Relaxed surfaces of MnBeB3 (P2/m)

Miller indices refer to the conventional cell with roughly a = 4.8 Å, b = 2.8 Å, c = 5.6 Å, beta = 85.5°. A slab's termination, or an adsorbate's site, needn't be the most stable one. Unless it was free, the lattice is the bulk crystal's, which may come from another functional.

A (110) slab (30 B, 10 Be and 10 Mn atoms), relaxed in PBEsol:
50
Lattice="5.5214 0 0 0.3863 5.641 0 0 0 24.9887" pbc="T T F"
B 4.688 1.873 7.245
Be 4.992 3.65 7.185
B 2.127 4.671 7.214
B 2.027 0.627 7.459
Mn 2.952 2.831 7.725
Mn 0.036 0.029 7.806
B 3.75 4.892 7.87
Be 0.863 1.993 7.992
B 3.645 0.918 8.057
B 1.124 3.768 8.14
B 3.32 1.937 9.506
Be 3.587 3.775 9.598
B 0.773 4.749 9.574
B 0.7 0.791 9.667
Mn 4.09 0.102 10.132
Mn 1.514 2.914 10.083
Be 4.971 2.067 10.524
B 2.348 5.041 10.499
B 2.253 1.069 10.568
B 5.236 3.877 10.61
B 1.901 2.054 11.951
B 4.887 4.856 11.993
B 4.794 0.883 12.087
Be 2.172 3.855 12.057
Mn 2.666 0.196 12.494
Mn 5.62 3.016 12.494
Be 3.546 2.177 12.931
B 0.924 5.149 12.902
B 0.831 1.176 12.996
B 3.818 3.978 13.037
B 0.482 2.155 14.379
B 3.465 4.963 14.421
B 3.37 0.991 14.489
Be 0.747 3.965 14.465
Mn 1.242 0.289 14.857
Mn 4.204 3.118 14.906
B 5.018 5.241 15.322
B 4.945 1.283 15.414
Be 2.131 2.257 15.391
B 2.398 4.095 15.483
B 4.594 2.264 16.849
B 2.073 5.114 16.932
Be 4.855 4.039 16.996
B 1.968 1.14 17.118
Mn 5.296 0.362 17.182
Mn 2.766 3.201 17.264
B 3.691 5.405 17.53
B 1.03 4.159 17.743
B 3.592 1.361 17.775
Be 0.726 2.382 17.803

A (101) slab (18 B, 6 Be and 6 Mn atoms), relaxed in PBEsol with the first 10 atoms held:
30
Lattice="2.8077 0 0 0 7.0927 0 0 0 24.3266" pbc="T T F"
B 0 2.033 10.918
B 1.404 5.536 10.924
Mn 0 0 11.365
Mn 1.404 3.546 11.365
B 1.404 1.557 11.805
B 0 5.059 11.812
B 1.404 0.449 13.099
Be 0 3.815 13.141
B 1.404 2.437 13.409
Be 0 6.164 13.367
B 0 6.318 7.324
B 1.404 2.817 7.49
Mn 1.404 0.631 7.709
Mn 0 4.271 7.71
B 0 2.122 7.8
B 1.404 5.732 7.977
B 1.404 4.668 9.346
Be 0 0.95 9.36
Be 0 3.253 9.559
B 1.404 6.66 9.634
B 1.404 1.323 14.729
B 0 4.934 14.686
Mn 0 2.871 15.095
Mn 1.404 6.439 15.186
B 1.404 4.4 15.48
B 0 0.889 15.713
B 1.404 3.448 16.833
B 1.404 5.221 16.986
Be 0 6.666 17.074
Be 0 2.13 17.262

A (111) slab (60 B, 20 Be and 20 Mn atoms), relaxed in PBEsol:
100
Lattice="6.3129 0 0 3.1397 10.5771 0 0 0 25.6827" pbc="T T F"
Mn 7.861 7.355 7.363
B 3.081 8.595 7.607
B 4.63 3.219 7.734
B 7.904 9.152 8.04
B 3.186 3.834 8.123
B 5.211 1.719 8.308
B 3.36 6.985 8.262
B 6.109 3.407 8.426
Be 2.159 5.378 8.407
B 6.4 6.525 8.428
B 4.529 8.767 8.368
Be 3.78 0.184 8.503
Mn 4.718 5.142 8.462
Mn 3.158 10.423 8.5
B 1.839 1.258 8.661
Be 3.471 2.102 8.879
B 4.897 7.144 9.048
B 6.657 1.838 9.105
Mn 6.404 8.533 9.336
Mn 1.733 3.24 9.456
Be 6.556 4.944 9.535
Be 7.904 6.919 9.529
Be 4.95 10.152 9.553
B 8.085 9.675 9.748
B 3.354 4.408 9.815
B 1.857 5.146 10.342
B 6.612 10.34 10.384
Mn 5.047 1.094 10.548
B 4.878 4.605 10.52
B 3.263 9.831 10.543
Mn 3.483 6.395 10.606
B 5.103 7.666 10.75
B 6.683 2.378 10.811
B 3.66 2.883 10.75
B 8.48 8.242 10.775
B 5.219 3.05 11.423
B 3.687 8.318 11.48
Be 6.717 7.897 11.605
Be 1.956 2.609 11.682
Mn 6.796 4.319 11.707
Mn 5.226 9.619 11.698
Be 0.567 0.748 11.785
Be 5.297 6.053 11.783
B 3.663 0.3 11.978
B 2.079 5.559 11.993
B 2.19 0.954 12.598
B 6.915 6.251 12.562
B 5.182 0.413 12.739
Mn 3.815 2.232 12.841
B 3.594 5.703 12.754
Mn 8.542 7.521 12.841
B 2.449 4.051 12.944
B 7.177 9.339 12.929
B 5.44 3.51 13.084
B 3.856 8.79 13.121
B 3.968 4.164 13.705
B 8.691 9.482 13.689
Be 7.064 3.716 13.898
Be 5.473 8.988 13.899
Mn 0.834 0.145 13.976
Be 5.675 1.855 14
Mn 5.544 5.422 13.985
Be 4.053 7.144 14.078
B 7.083 6.723 14.202
B 2.412 1.414 14.26
B 3.971 1.581 14.932
B 0.948 2.086 14.872
B 2.29 6.799 14.908
B 5.667 7.375 14.933
Mn 2.584 3.37 15.135
B 7.508 5.21 15.14
Mn 7.287 8.646 15.077
B 5.893 10.436 15.162
B 4.159 4.702 15.299
B 8.914 9.896 15.34
B 4.277 0.056 15.868
B 2.685 5.366 15.935
Be 5.82 4.889 16.129
Be 4.214 10.097 16.148
Mn 5.897 1.224 16.227
Be 2.866 8.123 16.154
Mn 4.367 6.508 16.347
B 0.973 2.626 16.578
B 5.873 7.897 16.634
Be 4.16 2.362 16.804
B 5.792 3.206 17.022
Be 3.851 4.28 17.18
Mn 7.612 4.619 17.183
Mn 6.053 9.899 17.22
B 1.522 1.057 17.256
B 6.242 6.274 17.315
B 4.37 8.516 17.255
Be 8.612 9.663 17.276
B 2.42 2.745 17.375
B 7.411 8.056 17.421
B 4.445 0.63 17.56
B 2.866 5.889 17.643
B 3.001 1.245 17.948
B 7.689 6.446 18.075
Mn 2.909 7.687 18.32
